Relaxed crystal structures

Ca7GaTa32O88 (P1), relaxed in r2SCAN:
{"group": "P1", "cell": {"a": 12.48, "b": 12.361, "c": 12.296, "alpha": 89.92, "beta": 90.06, "gamma": 119.67}, "sites": [["Ga", "1a", 0.2191, 0.3735, 0.2632], ["Ca", "1a", 0.3338, 0.1672, 0.7513], ["Ca", "1a", 0.1662, 0.8337, 0.2498], ["Ca", "1a", 0.334, 0.6663, 0.7496], ["Ca", "1a", 0.6661, 0.3332, 0.2496], ["Ca", "1a", 0.8327, 0.1668, 0.7501], ["Ca", "1a", 0.6679, 0.8341, 0.2503], ["Ca", "1a", 0.8336, 0.6666, 0.7501], ["Ta", "1a", 0.1614, 0.3297, 0.7515], ["Ta", "1a", 0.3335, 0.1689, 0.2483], ["Ta", "1a", 0.3216, -0.0002, -0.0003], ["Ta", "1a", 0.3217, 0.3228, 0.5036], ["Ta", "1a", 0, 0.3187, 0.0025], ["Ta", "1a", 0.1786, 0.0006, 0.4993], ["Ta", "1a", 0.1781, 0.1784, 0.0007], ["Ta", "1a", -0.0002, 0.1808, 0.4984], ["Ta", "1a", 0.1655, 0.8329, 0.7503], ["Ta", "1a", 0.3377, 0.6703, 0.2499], ["Ta", "1a", 0.3204, 0.498, -0.0025], ["Ta", "1a", 0.3219, 0.8226, 0.5013], ["Ta", "1a", 0, 0.8188, 0.0007], ["Ta", "1a", 0.1783, 0.4996, 0.5026], ["Ta", "1a", 0.1785, 0.6782, 0.0005], ["Ta", "1a", 0.0002, 0.6813, 0.499], ["Ta", "1a", 0.6659, 0.3326, 0.7501], ["Ta", "1a", 0.8354, 0.168, 0.2501], ["Ta", "1a", 0.8217, -0.0001, 0.0005], ["Ta", "1a", 0.8217, 0.3219, 0.4996], ["Ta", "1a", 0.5001, 0.3185, -0.0009], ["Ta", "1a", 0.6786, 0.0014, 0.4988], ["Ta", "1a", 0.6786, 0.1778, 0.0012], ["Ta", "1a", 0.5005, 0.1826, 0.4999], ["Ta", "1a", 0.6672, 0.8339, 0.7493], ["Ta", "1a", 0.8333, 0.6665, 0.2497], ["Ta", "1a", 0.8213, 0.4995, -0.0007], ["Ta", "1a", 0.8215, 0.8218, 0.5], ["Ta", "1a", 0.5007, 0.8186, -0.0019], ["Ta", "1a", 0.6789, 0.5008, 0.5003], ["Ta", "1a", 0.678, 0.6776, -0.0003], ["Ta", "1a", 0.5008, 0.6819, 0.501], ["O", "1a", 0.1674, 0.3343, 0.0283], ["O", "1a", 0.3328, 0.1671, 0.532], ["O", "1a", 0.1677, 0.3334, 0.4709], ["O", "1a", 0.3326, 0.1667, 0.9647], ["O", "1a", 0.1215, -0.0006, 0.0009], ["O", "1a", 0.1214, 0.1213, 0.4989], ["O", "1a", -0.0003, 0.126, 0.0005], ["O", "1a", 0.3787, 0.0008, 0.4994], ["O", "1a", 0.3798, 0.3793, -0.0024], ["O", "1a", 0, 0.3741, 0.4998], ["O", "1a", 0.0267, 0.2158, 0.6566], ["O", "1a", 0.3123, 0.0296, 0.1561], ["O", "1a", 0.2831, 0.3107, 0.6564], ["O", "1a", 0.4738, 0.284, 0.1552], ["O", "1a", 0.188, 0.4729, 0.6563], ["O", "1a", 0.2223, 0.1933, 0.1529], ["O", "1a", 0.2828, 0.4729, 0.8436], ["O", "1a", 0.4715, 0.1937, 0.3447], ["O", "1a", 0.188, 0.2151, 0.8433], ["O", "1a", 0.2184, 0.0316, 0.3438], ["O", "1a", 0.026, 0.3112, 0.8434], ["O", "1a", 0.3135, 0.2997, 0.3384], ["O", "1a", 0.1679, 0.834, 0.0362], ["O", "1a", 0.3328, 0.6658, 0.5337], ["O", "1a", 0.1681, 0.8338, 0.4636], ["O", "1a", 0.3327, 0.6658, 0.968], ["O", "1a", 0.1215, 0.5002, 0.002], ["O", "1a", 0.1216, 0.621, 0.4965], ["O", "1a", 0.0005, 0.6273, 0], ["O", "1a", 0.3809, 0.5009, 0.5034], ["O", "1a", 0.3786, 0.8779, 0.0001], ["O", "1a", 0.0007, 0.8734, 0.4996], ["O", "1a", 0.0288, 0.7168, 0.6552], ["O", "1a", 0.3145, 0.5193, 0.161], ["O", "1a", 0.2823, 0.8091, 0.6553], ["O", "1a", 0.4725, 0.7811, 0.1559], ["O", "1a", 0.1906, 0.9732, 0.6549], ["O", "1a", 0.2189, 0.6883, 0.1564], ["O", "1a", 0.2822, 0.9722, 0.8446], ["O", "1a", 0.475, 0.6908, 0.3447], ["O", "1a", 0.1903, 0.7166, 0.8448], ["O", "1a", 0.2257, 0.5206, 0.3444], ["O", "1a", 0.0281, 0.8108, 0.8438], ["O", "1a", 0.3106, 0.7804, 0.3447], ["O", "1a", 0.6671, 0.3339, 0.0327], ["O", "1a", 0.8324, 0.166, 0.5347], ["O", "1a", 0.6674, 0.334, 0.4661], ["O", "1a", 0.8324, 0.1666, 0.9656], ["O", "1a", 0.6202, -0.0009, 0.0003], ["O", "1a", 0.6203, 0.1215, 0.4989], ["O", "1a", 0.4995, 0.126, -0.0006], ["O", "1a", 0.8796, -0.0004, 0.502], ["O", "1a", 0.8793, 0.3799, -0.0022], ["O", "1a", 0.5003, 0.3745, 0.5006], ["O", "1a", 0.5265, 0.217, 0.6557], ["O", "1a", 0.8095, 0.0264, 0.1557], ["O", "1a", 0.7813, 0.3094, 0.655], ["O", "1a", 0.9653, 0.2817, 0.1535], ["O", "1a", 0.6897, 0.4736, 0.6553], ["O", "1a", 0.7144, 0.1892, 0.1557], ["O", "1a", 0.7816, 0.4729, 0.8438], ["O", "1a", 0.9657, 0.1854, 0.3472], ["O", "1a", 0.6887, 0.2165, 0.8442], ["O", "1a", 0.7148, 0.0255, 0.3443], ["O", "1a", 0.527, 0.311, 0.8431], ["O", "1a", 0.8092, 0.2834, 0.3444], ["O", "1a", 0.6669, 0.8336, 0.034], ["O", "1a", 0.8337, 0.6666, 0.5341], ["O", "1a", 0.6675, 0.8338, 0.4675], ["O", "1a", 0.8332, 0.6671, 0.9656], ["O", "1a", 0.6213, 0.4997, 0.0003], ["O", "1a", 0.6223, 0.6224, 0.4996], ["O", "1a", 0.4998, 0.626, -0.0004], ["O", "1a", 0.8795, 0.5007, 0.5004], ["O", "1a", 0.8795, 0.8791, -0.0004], ["O", "1a", 0.4995, 0.874, 0.5005], ["O", "1a", 0.5272, 0.7166, 0.6568], ["O", "1a", 0.8107, 0.5271, 0.1552], ["O", "1a", 0.7821, 0.8091, 0.6562], ["O", "1a", 0.973, 0.7837, 0.1562], ["O", "1a", 0.689, 0.9727, 0.6557], ["O", "1a", 0.7183, 0.6907, 0.1554], ["O", "1a", 0.7812, 0.972, 0.8449], ["O", "1a", 0.973, 0.6896, 0.3434], ["O", "1a", 0.6892, 0.7163, 0.8446], ["O", "1a", 0.7184, 0.528, 0.3444], ["O", "1a", 0.5264, 0.8103, 0.8437], ["O", "1a", 0.8108, 0.784, 0.3446]]}

Ca7Ta32VO88 (P312), relaxed in r2SCAN:
{"group": "P312", "cell": {"a": 12.422, "c": 12.285}, "sites": [["Ca", "1a", 0, 0, 0], ["Ca", "3j", 0.4998, 0.5002, 0], ["Ca", "3k", 0.8334, 0.1666, 0.5], ["Ta", "1b", 0, 0, 0.5], ["Ta", "1c", "1/3", "2/3", 0], ["Ta", "3j", 0.8327, 0.1673, 0], ["Ta", "3k", 0.4952, 0.5048, 0.5], ["Ta", "6l", 0.1666, 0.0143, 0.75], ["Ta", "6l", 0.1675, 0.5113, 0.7511], ["Ta", "6l", 0.346, 0.013, 0.2505], ["Ta", "6l", 0.4869, 0.153, 0.7486], ["V", "1d", "1/3", "2/3", 0.5], ["O", "2g", 0, 0, 0.2131], ["O", "2h", "1/3", "2/3", 0.2704], ["O", "6l", 0.0013, 0.5004, 0.7825], ["O", "6l", 0.0404, 0.2066, 0.2497], ["O", "6l", 0.0429, 0.3318, 0.7495], ["O", "6l", 0.1393, 0.0224, 0.594], ["O", "6l", 0.154, 0.5318, 0.5929], ["O", "6l", 0.1655, 0.4519, 0.2481], ["O", "6l", 0.193, 0.5483, 0.9071], ["O", "6l", 0.1955, 0.0508, 0.9061], ["O", "6l", 0.3341, 0.1669, 0.287], ["O", "6l", 0.3586, 0.0519, 0.0946], ["O", "6l", 0.3818, 0.0183, 0.4063], ["O", "6l", 0.4507, 0.1438, 0.9043], ["O", "6l", 0.4728, 0.1075, 0.5941], ["O", "6l", 0.5435, 0.21, 0.2533]]}

Ca7FeTa32O88 (C2), relaxed in r2SCAN:
{"group": "C2", "cell": {"a": 12.375, "b": 21.648, "c": 12.291, "beta": 90.01}, "sites": [["Ca", "2a", 0, 0, 0], ["Ca", "2a", 0, 0.4998, 0], ["Ca", "2b", 0, 0.1662, 0.5], ["Ca", "4c", 0.2494, 0.75, 0.0014], ["Ca", "4c", 0.2498, 0.4169, 0.5002], ["Fe", "2b", 0, 0.6984, 0.5], ["Ta", "2a", 0, 0.1661, 0], ["Ta", "2a", 0, 0.6642, 0], ["Ta", "2b", 0, 0.5023, 0.5], ["Ta", "2b", 0, 0.9999, 0.5], ["Ta", "4c", 0.0695, 0.0834, 0.7492], ["Ta", "4c", 0.0698, 0.5834, 0.7481], ["Ta", "4c", 0.0884, 0.7443, 0.754], ["Ta", "4c", 0.089, 0.2443, 0.7508], ["Ta", "4c", 0.0889, 0.4231, 0.7485], ["Ta", "4c", 0.0894, 0.9231, 0.7504], ["Ta", "4c", 0.1604, 0.494, 0.2505], ["Ta", "4c", 0.1598, 0.6725, 0.2509], ["Ta", "4c", 0.1605, 0.9937, 0.2497], ["Ta", "4c", 0.1609, 0.1725, 0.2505], ["Ta", "4c", 0.1814, 0.3336, 0.2495], ["Ta", "4c", 0.1809, 0.8336, 0.2495], ["Ta", "4c", 0.2493, 0.4165, 0.9996], ["Ta", "4c", 0.2492, 0.7503, 0.4991], ["O", "4c", 0.0006, 0.0001, 0.7849], ["O", "4c", 0.0005, 0.1673, 0.7144], ["O", "4c", 0.0005, 0.4998, 0.7844], ["O", "4c", 0.0015, 0.6673, 0.7225], ["O", "4c", 0.0471, 0.0698, 0.5937], ["O", "4c", 0.0478, 0.0976, 0.9059], ["O", "4c", 0.0483, 0.5684, 0.5958], ["O", "4c", 0.0482, 0.5964, 0.9067], ["O", "4c", 0.06, 0.7739, 0.2474], ["O", "4c", 0.0609, 0.2729, 0.251], ["O", "4c", 0.0612, 0.3941, 0.2512], ["O", "4c", 0.0613, 0.895, 0.2503], ["O", "4c", 0.0814, 0.9423, 0.5943], ["O", "4c", 0.082, 0.2246, 0.9051], ["O", "4c", 0.0817, 0.4419, 0.5942], ["O", "4c", 0.0821, 0.725, 0.9074], ["O", "4c", 0.1138, 0.7385, 0.5924], ["O", "4c", 0.1219, 0.4278, 0.9055], ["O", "4c", 0.122, 0.928, 0.9056], ["O", "4c", 0.1229, 0.0834, 0.25], ["O", "4c", 0.1243, 0.5832, 0.2508], ["O", "4c", 0.1252, 0.238, 0.5944], ["O", "4c", 0.1257, 0.3332, 0.7497], ["O", "4c", 0.1257, 0.8337, 0.7509], ["O", "4c", 0.1277, 0.1787, 0.0947], ["O", "4c", 0.1281, 0.4887, 0.4059], ["O", "4c", 0.1279, 0.6774, 0.0949], ["O", "4c", 0.1282, 0.9887, 0.4055], ["O", "4c", 0.1585, 0.6944, 0.4069], ["O", "4c", 0.1684, 0.474, 0.0948], ["O", "4c", 0.1684, 0.9743, 0.0939], ["O", "4c", 0.1708, 0.1922, 0.406], ["O", "4c", 0.1889, 0.0223, 0.7504], ["O", "4c", 0.19, 0.1438, 0.7469], ["O", "4c", 0.19, 0.5223, 0.7513], ["O", "4c", 0.1906, 0.6434, 0.75], ["O", "4c", 0.2024, 0.82, 0.4057], ["O", "4c", 0.203, 0.3466, 0.0942], ["O", "4c", 0.2033, 0.8467, 0.0937], ["O", "4c", 0.2069, 0.3187, 0.4057], ["O", "4c", 0.249, 0.7496, 0.2168], ["O", "4c", 0.2497, 0.4169, 0.2849], ["O", "4c", 0.2499, 0.7498, 0.7826], ["O", "4c", 0.2497, 0.9168, 0.2838]]}

Ca7CrTa32O88 (C2), relaxed in r2SCAN:
{"group": "C2", "cell": {"a": 12.35, "b": 21.701, "c": 12.293, "beta": 90.2}, "sites": [["Ca", "2a", 0, 0, 0], ["Ca", "2a", 0, 0.4994, 0], ["Ca", "2b", 0, 0.3334, 0.5], ["Ca", "4c", 0.2497, 0.0825, 0.4998], ["Ca", "4c", 0.2499, 0.7496, 0.9979], ["Cr", "2b", 0, 0.7975, 0.5], ["Ta", "2a", 0, 0.3336, 0], ["Ta", "2a", 0, 0.8363, 0], ["Ta", "2b", 0, 0.4994, 0.5], ["Ta", "2b", 0, 0.9972, 0.5], ["Ta", "4c", 0.07, 0.4158, 0.2513], ["Ta", "4c", 0.0698, 0.9163, 0.2521], ["Ta", "4c", 0.0893, 0.0763, 0.2517], ["Ta", "4c", 0.0894, 0.2549, 0.2497], ["Ta", "4c", 0.0891, 0.7544, 0.2431], ["Ta", "4c", 0.0898, 0.5762, 0.2495], ["Ta", "4c", 0.158, 0.8268, 0.7483], ["Ta", "4c", 0.16, 0.0053, 0.7497], ["Ta", "4c", 0.16, 0.5057, 0.7505], ["Ta", "4c", 0.1609, 0.3274, 0.7496], ["Ta", "4c", 0.1812, 0.1658, 0.7512], ["Ta", "4c", 0.181, 0.6657, 0.7499], ["Ta", "4c", 0.2482, 0.7485, 0.499], ["Ta", "4c", 0.2494, 0.0831, 0.0007], ["O", "4c", 0.0015, 0.4992, 0.2151], ["O", "4c", 0.001, 0.9998, 0.2152], ["O", "4c", 0.0015, 0.3321, 0.2853], ["O", "4c", 0.0037, 0.8321, 0.2746], ["O", "4c", 0.0478, 0.4298, 0.4065], ["O", "4c", 0.049, 0.4017, 0.0942], ["O", "4c", 0.0487, 0.9036, 0.093], ["O", "4c", 0.0496, 0.9321, 0.4039], ["O", "4c", 0.0587, 0.7248, 0.7542], ["O", "4c", 0.0596, 0.2258, 0.7483], ["O", "4c", 0.0605, 0.1055, 0.7492], ["O", "4c", 0.0605, 0.6045, 0.7493], ["O", "4c", 0.082, 0.0579, 0.4058], ["O", "4c", 0.0818, 0.5568, 0.4056], ["O", "4c", 0.0827, 0.2751, 0.0956], ["O", "4c", 0.0833, 0.775, 0.0902], ["O", "4c", 0.1181, 0.7617, 0.4019], ["O", "4c", 0.1209, 0.4163, 0.75], ["O", "4c", 0.122, 0.0719, 0.0945], ["O", "4c", 0.122, 0.5715, 0.0942], ["O", "4c", 0.1219, 0.9162, 0.7476], ["O", "4c", 0.1274, 0.2621, 0.4055], ["O", "4c", 0.1272, 0.3209, 0.9054], ["O", "4c", 0.1282, 0.011, 0.5943], ["O", "4c", 0.1278, 0.1662, 0.2506], ["O", "4c", 0.1283, 0.5106, 0.5946], ["O", "4c", 0.1278, 0.6655, 0.2476], ["O", "4c", 0.1278, 0.8229, 0.9037], ["O", "4c", 0.1482, 0.8019, 0.5911], ["O", "4c", 0.1685, 0.0255, 0.9053], ["O", "4c", 0.1679, 0.5254, 0.9061], ["O", "4c", 0.1701, 0.3071, 0.5943], ["O", "4c", 0.1899, 0.4769, 0.2492], ["O", "4c", 0.1906, 0.9775, 0.2482], ["O", "4c", 0.1924, 0.3561, 0.2564], ["O", "4c", 0.1926, 0.8574, 0.249], ["O", "4c", 0.2011, 0.6793, 0.5933], ["O", "4c", 0.2021, 0.1528, 0.9063], ["O", "4c", 0.2032, 0.6528, 0.9059], ["O", "4c", 0.2061, 0.1806, 0.5942], ["O", "4c", 0.2479, 0.7501, 0.7819], ["O", "4c", 0.2489, 0.0825, 0.7153], ["O", "4c", 0.2488, 0.2498, 0.7842], ["O", "4c", 0.2489, 0.5826, 0.716]]}

Ca7ZnTa32O88 (C2), relaxed in r2SCAN:
{"group": "C2", "cell": {"a": 12.354, "b": 21.689, "c": 12.293, "beta": 90.03}, "sites": [["Ca", "2a", 0, 0, 0], ["Ca", "2a", 0, 0.4997, 0], ["Ca", "2b", 0, 0.3337, 0.5], ["Ca", "4c", 0.2491, 0.7499, 0.9981], ["Ca", "4c", 0.2498, 0.0829, 0.4998], ["Zn", "2b", 0, 0.7945, 0.5], ["Ta", "2a", 0, 0.3338, 0], ["Ta", "2a", 0, 0.836, 0], ["Ta", "2b", 0, 0.4998, 0.5], ["Ta", "2b", 0, 0.9975, 0.5], ["Ta", "4c", 0.0693, 0.4162, 0.2511], ["Ta", "4c", 0.0695, 0.9164, 0.252], ["Ta", "4c", 0.0882, 0.755, 0.245], ["Ta", "4c", 0.0887, 0.0767, 0.2516], ["Ta", "4c", 0.0889, 0.2553, 0.249], ["Ta", "4c", 0.0894, 0.5766, 0.2495], ["Ta", "4c", 0.1593, 0.8274, 0.7485], ["Ta", "4c", 0.1604, 0.0057, 0.7495], ["Ta", "4c", 0.1605, 0.506, 0.7504], ["Ta", "4c", 0.1611, 0.3275, 0.7495], ["Ta", "4c", 0.1814, 0.666, 0.7505], ["Ta", "4c", 0.1818, 0.1661, 0.7511], ["Ta", "4c", 0.2493, 0.0832, 0.0006], ["Ta", "4c", 0.2492, 0.749, 0.5005], ["O", "4c", 0.0007, 0, 0.2154], ["O", "4c", 0.0008, 0.3323, 0.2858], ["O", "4c", 0.0009, 0.4995, 0.215], ["O", "4c", 0.0024, 0.8324, 0.2755], ["O", "4c", 0.0474, 0.43, 0.4065], ["O", "4c", 0.0482, 0.402, 0.0942], ["O", "4c", 0.0487, 0.9035, 0.093], ["O", "4c", 0.0487, 0.9323, 0.4037], ["O", "4c", 0.0594, 0.7252, 0.7533], ["O", "4c", 0.061, 0.1058, 0.7489], ["O", "4c", 0.0605, 0.2265, 0.749], ["O", "4c", 0.0611, 0.6047, 0.7495], ["O", "4c", 0.0815, 0.5573, 0.4056], ["O", "4c", 0.0818, 0.0582, 0.4058], ["O", "4c", 0.0823, 0.2752, 0.0951], ["O", "4c", 0.0824, 0.7749, 0.0918], ["O", "4c", 0.1127, 0.7596, 0.4068], ["O", "4c", 0.1218, 0.0721, 0.0945], ["O", "4c", 0.1217, 0.4164, 0.7499], ["O", "4c", 0.1219, 0.5716, 0.0943], ["O", "4c", 0.1231, 0.9166, 0.7485], ["O", "4c", 0.126, 0.2617, 0.4054], ["O", "4c", 0.1268, 0.1665, 0.2502], ["O", "4c", 0.1269, 0.6658, 0.2478], ["O", "4c", 0.1283, 0.0113, 0.5942], ["O", "4c", 0.1277, 0.3211, 0.9052], ["O", "4c", 0.1284, 0.5109, 0.5946], ["O", "4c", 0.1279, 0.8226, 0.9046], ["O", "4c", 0.1551, 0.8042, 0.5926], ["O", "4c", 0.1684, 0.0259, 0.9051], ["O", "4c", 0.1682, 0.5256, 0.9061], ["O", "4c", 0.1711, 0.3074, 0.5939], ["O", "4c", 0.1892, 0.4773, 0.2494], ["O", "4c", 0.1903, 0.9774, 0.2483], ["O", "4c", 0.1908, 0.3563, 0.2543], ["O", "4c", 0.1915, 0.857, 0.2502], ["O", "4c", 0.202, 0.6796, 0.5941], ["O", "4c", 0.2026, 0.1532, 0.9061], ["O", "4c", 0.2031, 0.653, 0.9064], ["O", "4c", 0.2069, 0.1811, 0.5944], ["O", "4c", 0.2495, 0.0828, 0.7151], ["O", "4c", 0.2485, 0.7503, 0.7828], ["O", "4c", 0.25, 0.2501, 0.7825], ["O", "4c", 0.2495, 0.5829, 0.7163]]}

Ca7MgTa32O88 (P312), relaxed in r2SCAN:
{"group": "P312", "cell": {"a": 12.424, "c": 12.282}, "sites": [["Ca", "1a", 0, 0, 0], ["Ca", "3j", 0.4997, 0.5003, 0], ["Ca", "3k", 0.8334, 0.1666, 0.5], ["Mg", "1d", "1/3", "2/3", 0.5], ["Ta", "1b", 0, 0, 0.5], ["Ta", "1c", "1/3", "2/3", 0], ["Ta", "3j", 0.8327, 0.1673, 0], ["Ta", "3k", 0.4954, 0.5046, 0.5], ["Ta", "6l", 0.1667, 0.0142, 0.75], ["Ta", "6l", 0.1674, 0.5115, 0.7508], ["Ta", "6l", 0.3459, 0.0129, 0.2505], ["Ta", "6l", 0.487, 0.1531, 0.7487], ["O", "2g", 0, 0, 0.2133], ["O", "2h", "1/3", "2/3", 0.2718], ["O", "6l", 0.0012, 0.5004, 0.7827], ["O", "6l", 0.0406, 0.2068, 0.2497], ["O", "6l", 0.043, 0.332, 0.7493], ["O", "6l", 0.1393, 0.0225, 0.594], ["O", "6l", 0.1535, 0.5328, 0.5931], ["O", "6l", 0.1657, 0.4521, 0.2483], ["O", "6l", 0.1931, 0.5488, 0.9068], ["O", "6l", 0.1954, 0.0506, 0.9062], ["O", "6l", 0.3341, 0.1669, 0.2867], ["O", "6l", 0.3585, 0.0518, 0.0946], ["O", "6l", 0.3818, 0.0187, 0.4063], ["O", "6l", 0.4506, 0.1437, 0.9044], ["O", "6l", 0.4728, 0.1076, 0.5941], ["O", "6l", 0.5436, 0.2101, 0.2532]]}

Ca7MgTa32O88 (P312), no spin, relaxed in r2SCAN:
{"group": "P312", "cell": {"a": 12.424, "c": 12.283}, "sites": [["Ca", "1a", 0, 0, 0], ["Ca", "3j", 0.4997, 0.5003, 0], ["Ca", "3k", 0.8334, 0.1666, 0.5], ["Mg", "1d", "1/3", "2/3", 0.5], ["Ta", "1b", 0, 0, 0.5], ["Ta", "1c", "1/3", "2/3", 0], ["Ta", "3j", 0.8327, 0.1673, 0], ["Ta", "3k", 0.4954, 0.5046, 0.5], ["Ta", "6l", 0.1667, 0.0142, 0.75], ["Ta", "6l", 0.1674, 0.5115, 0.7508], ["Ta", "6l", 0.3459, 0.0129, 0.2505], ["Ta", "6l", 0.487, 0.1531, 0.7487], ["O", "2g", 0, 0, 0.2133], ["O", "2h", "1/3", "2/3", 0.2718], ["O", "6l", 0.0012, 0.5004, 0.7827], ["O", "6l", 0.0406, 0.2068, 0.2497], ["O", "6l", 0.043, 0.332, 0.7493], ["O", "6l", 0.1393, 0.0225, 0.594], ["O", "6l", 0.1535, 0.5328, 0.5931], ["O", "6l", 0.1657, 0.4521, 0.2483], ["O", "6l", 0.1931, 0.5488, 0.9068], ["O", "6l", 0.1954, 0.0506, 0.9062], ["O", "6l", 0.3341, 0.1669, 0.2867], ["O", "6l", 0.3585, 0.0518, 0.0946], ["O", "6l", 0.3818, 0.0187, 0.4063], ["O", "6l", 0.4506, 0.1437, 0.9044], ["O", "6l", 0.4728, 0.1076, 0.5941], ["O", "6l", 0.5436, 0.2101, 0.2532]]}

Ca7ScTa32O88 (P312), relaxed in r2SCAN:
{"group": "P312", "cell": {"a": 12.42, "c": 12.289}, "sites": [["Ca", "1a", 0, 0, 0], ["Ca", "3j", 0.5004, 0.4996, 0], ["Ca", "3k", 0.8337, 0.1663, 0.5], ["Sc", "1d", "1/3", "2/3", 0.5], ["Ta", "1b", 0, 0, 0.5], ["Ta", "1c", "1/3", "2/3", 0], ["Ta", "3j", 0.8326, 0.1674, 0], ["Ta", "3k", 0.4962, 0.5038, 0.5], ["Ta", "6l", 0.1666, 0.0143, 0.75], ["Ta", "6l", 0.1672, 0.5115, 0.7515], ["Ta", "6l", 0.3459, 0.013, 0.2504], ["Ta", "6l", 0.4869, 0.1533, 0.749], ["O", "2g", 0, 0, 0.2135], ["O", "2h", "1/3", "2/3", 0.2731], ["O", "6l", 0.0014, 0.5004, 0.7823], ["O", "6l", 0.0407, 0.2069, 0.2496], ["O", "6l", 0.0437, 0.3326, 0.7482], ["O", "6l", 0.1393, 0.0222, 0.5939], ["O", "6l", 0.159, 0.5362, 0.5912], ["O", "6l", 0.1659, 0.4527, 0.2476], ["O", "6l", 0.1933, 0.5487, 0.9068], ["O", "6l", 0.1957, 0.0502, 0.9059], ["O", "6l", 0.334, 0.1669, 0.2871], ["O", "6l", 0.3586, 0.0517, 0.0946], ["O", "6l", 0.3807, 0.0169, 0.4062], ["O", "6l", 0.4516, 0.1445, 0.9046], ["O", "6l", 0.4725, 0.1064, 0.5937], ["O", "6l", 0.5434, 0.2096, 0.2538]]}

Ca7HgTa32O88 (P312), relaxed in r2SCAN:
{"group": "P312", "cell": {"a": 12.441, "c": 12.301}, "sites": [["Ca", "1a", 0, 0, 0], ["Ca", "3j", 0.4999, 0.5001, 0], ["Ca", "3k", 0.8336, 0.1664, 0.5], ["Hg", "1d", "1/3", "2/3", 0.5], ["Ta", "1b", 0, 0, 0.5], ["Ta", "1c", "1/3", "2/3", 0], ["Ta", "3j", 0.8334, 0.1666, 0], ["Ta", "3k", 0.5001, 0.4999, 0.5], ["Ta", "6l", 0.1666, 0.0137, 0.75], ["Ta", "6l", 0.1668, 0.5114, 0.7509], ["Ta", "6l", 0.3459, 0.0128, 0.2501], ["Ta", "6l", 0.4873, 0.1538, 0.7505], ["O", "2g", 0, 0, 0.2145], ["O", "2h", "1/3", "2/3", 0.2758], ["O", "6l", 0.0004, 0.5002, 0.2162], ["O", "6l", 0.0418, 0.2081, 0.2501], ["O", "6l", 0.0431, 0.3323, 0.7506], ["O", "6l", 0.1393, 0.023, 0.5942], ["O", "6l", 0.1408, 0.5248, 0.5953], ["O", "6l", 0.1659, 0.4533, 0.2497], ["O", "6l", 0.1933, 0.5495, 0.9065], ["O", "6l", 0.1943, 0.0504, 0.906], ["O", "6l", 0.3337, 0.1668, 0.7155], ["O", "6l", 0.3569, 0.051, 0.0945], ["O", "6l", 0.384, 0.0234, 0.4057], ["O", "6l", 0.4499, 0.1435, 0.9057], ["O", "6l", 0.4759, 0.1144, 0.5946], ["O", "6l", 0.5439, 0.2105, 0.2503]]}

NaCa7Ta32O88 (P312), relaxed in r2SCAN:
{"group": "P312", "cell": {"a": 12.452, "c": 12.286}, "sites": [["Na", "1a", 0, 0, 0], ["Ca", "1d", "1/3", "2/3", 0.5], ["Ca", "3j", 0.5004, 0.4996, 0], ["Ca", "3k", 0.8337, 0.1663, 0.5], ["Ta", "1b", 0, 0, 0.5], ["Ta", "1c", "1/3", "2/3", 0], ["Ta", "3j", 0.8339, 0.1661, 0], ["Ta", "3k", 0.5002, 0.4998, 0.5], ["Ta", "6l", 0.1662, 0.0125, 0.7507], ["Ta", "6l", 0.1666, 0.5123, 0.7498], ["Ta", "6l", 0.346, 0.0128, 0.2499], ["Ta", "6l", 0.4872, 0.1543, 0.7505], ["O", "2g", 0, 0, 0.2188], ["O", "2h", "1/3", "2/3", 0.2837], ["O", "6l", 0.0001, 0.5, 0.2166], ["O", "6l", 0.0441, 0.2111, 0.2495], ["O", "6l", 0.0441, 0.3336, 0.7492], ["O", "6l", 0.1398, 0.0238, 0.5942], ["O", "6l", 0.1399, 0.524, 0.5944], ["O", "6l", 0.1666, 0.4558, 0.2498], ["O", "6l", 0.1939, 0.5508, 0.9056], ["O", "6l", 0.1989, 0.0529, 0.9035], ["O", "6l", 0.3335, 0.1667, 0.2844], ["O", "6l", 0.3579, 0.0512, 0.0943], ["O", "6l", 0.3837, 0.023, 0.4056], ["O", "6l", 0.4515, 0.1441, 0.9056], ["O", "6l", 0.4764, 0.1155, 0.5942], ["O", "6l", 0.544, 0.2106, 0.2507]]}

Ca7ZnTa32O88 (P312), no spin, relaxed in r2SCAN:
{"group": "P312", "cell": {"a": 12.42, "c": 12.286}, "sites": [["Ca", "1a", 0, 0, 0], ["Ca", "3j", 0.4996, 0.5004, 0], ["Ca", "3k", 0.8335, 0.1665, 0.5], ["Zn", "1d", "1/3", "2/3", 0.5], ["Ta", "1b", 0, 0, 0.5], ["Ta", "1c", "1/3", "2/3", 0], ["Ta", "3j", 0.8327, 0.1673, 0], ["Ta", "3k", 0.4951, 0.5049, 0.5], ["Ta", "6l", 0.1667, 0.0144, 0.75], ["Ta", "6l", 0.1677, 0.5115, 0.751], ["Ta", "6l", 0.346, 0.013, 0.2506], ["Ta", "6l", 0.4868, 0.1529, 0.7488], ["O", "2g", 0, 0, 0.2129], ["O", "2h", "1/3", "2/3", 0.2688], ["O", "6l", 0.0014, 0.5005, 0.7826], ["O", "6l", 0.0401, 0.2063, 0.2497], ["O", "6l", 0.0429, 0.3318, 0.7494], ["O", "6l", 0.1392, 0.0223, 0.594], ["O", "6l", 0.1553, 0.5342, 0.5932], ["O", "6l", 0.1655, 0.4515, 0.2481], ["O", "6l", 0.1928, 0.5483, 0.9071], ["O", "6l", 0.1956, 0.0506, 0.9062], ["O", "6l", 0.3342, 0.167, 0.2871], ["O", "6l", 0.3587, 0.0521, 0.0946], ["O", "6l", 0.3817, 0.0184, 0.4063], ["O", "6l", 0.4508, 0.1438, 0.9043], ["O", "6l", 0.4721, 0.1062, 0.5943], ["O", "6l", 0.5436, 0.21, 0.2536]]}
